Relaxed crystal structures

Pd5Se2 (C2/c), relaxed in r2SCAN+rVV10:
{"group": "C2/c", "cell": {"a": 13.67, "b": 6.031, "c": 5.5, "beta": 93.84}, "sites": [["Pd", "4e", 0, 0.1583, 0.25], ["Pd", "8f", 0.1017, 0.4493, 0.954], ["Pd", "8f", 0.2201, 0.1571, 0.255], ["Se", "8f", 0.1153, 0.1708, 0.632]]}

MgPd6Sn (P4/mmm), relaxed in r2SCAN+rVV10:
{"group": "P4/mmm", "cell": {"a": 5.569, "c": 3.978}, "sites": [["Mg", "1a", 0, 0, 0], ["Pd", "2f", 0, 0.5, 0], ["Pd", "4k", 0.2494, 0.2494, 0.5], ["Sn", "1c", 0.5, 0.5, 0]]}

Pd4AuIn (C2/m), relaxed in r2SCAN+rVV10:
{"group": "C2/m", "cell": {"a": 8.855, "b": 3.926, "c": 5.735, "beta": 108.1}, "sites": [["Pd", "4i", 0.3327, 0, 0.1673], ["Pd", "4i", 0.3345, 0, 0.6668], ["Au", "2a", 0, 0, 0], ["In", "2c", 0, 0, 0.5]]}

TiPd5Si (P4/mmm), relaxed in r2SCAN+rVV10:
{"group": "P4/mmm", "cell": {"a": 3.912, "c": 6.761}, "sites": [["Ti", "1a", 0, 0, 0], ["Pd", "1c", 0.5, 0.5, 0], ["Pd", "4i", 0, 0.5, 0.2863], ["Si", "1d", 0.5, 0.5, 0.5]]}

Pd5AgSi (P4/mmm), relaxed in r2SCAN+rVV10:
{"group": "P4/mmm", "cell": {"a": 3.931, "c": 6.88}, "sites": [["Ag", "1a", 0, 0, 0], ["Pd", "1c", 0.5, 0.5, 0], ["Pd", "4i", 0, 0.5, 0.2961], ["Si", "1d", 0.5, 0.5, 0.5]]}

TiPd5Si (P4/mmm), relaxed in PBEsol:
{"group": "P4/mmm", "cell": {"a": 3.906, "c": 6.731}, "sites": [["Ti", "1a", 0, 0, 0], ["Pd", "1c", 0.5, 0.5, 0], ["Pd", "4i", 0, 0.5, 0.2852], ["Si", "1d", 0.5, 0.5, 0.5]]}

TiPd6Bi (P4/mmm), relaxed in r2SCAN+rVV10:
{"group": "P4/mmm", "cell": {"a": 3.978, "c": 7.98}, "sites": [["Ti", "1a", 0, 0, 0], ["Pd", "1c", 0.5, 0.5, 0], ["Pd", "1d", 0.5, 0.5, 0.5], ["Pd", "4i", 0, 0.5, 0.2315], ["Bi", "1b", 0, 0, 0.5]]}

NiPdGa (Pnma), relaxed in r2SCAN+rVV10:
{"group": "Pnma", "cell": {"a": 5.443, "b": 3.859, "c": 7.403}, "sites": [["Ni", "4c", 0.1571, 0.25, 0.0641], ["Pd", "4c", 0.0478, 0.25, 0.709], ["Ga", "4c", 0.2226, 0.25, 0.3902]]}

Pd4AuIn (P4/mmm), relaxed in r2SCAN+rVV10:
{"group": "P4/mmm", "cell": {"a": 4.056, "c": 11.528}, "sites": [["Au", "1a", 0, 0, 0], ["Au", "1c", 0.5, 0.5, 0], ["Pd", "4i", 0, 0.5, 0.1687], ["In", "2g", 0, 0, 0.3333], ["Pd", "2h", 0.5, 0.5, 0.3336], ["Pd", "2e", 0, 0.5, 0.5]]}
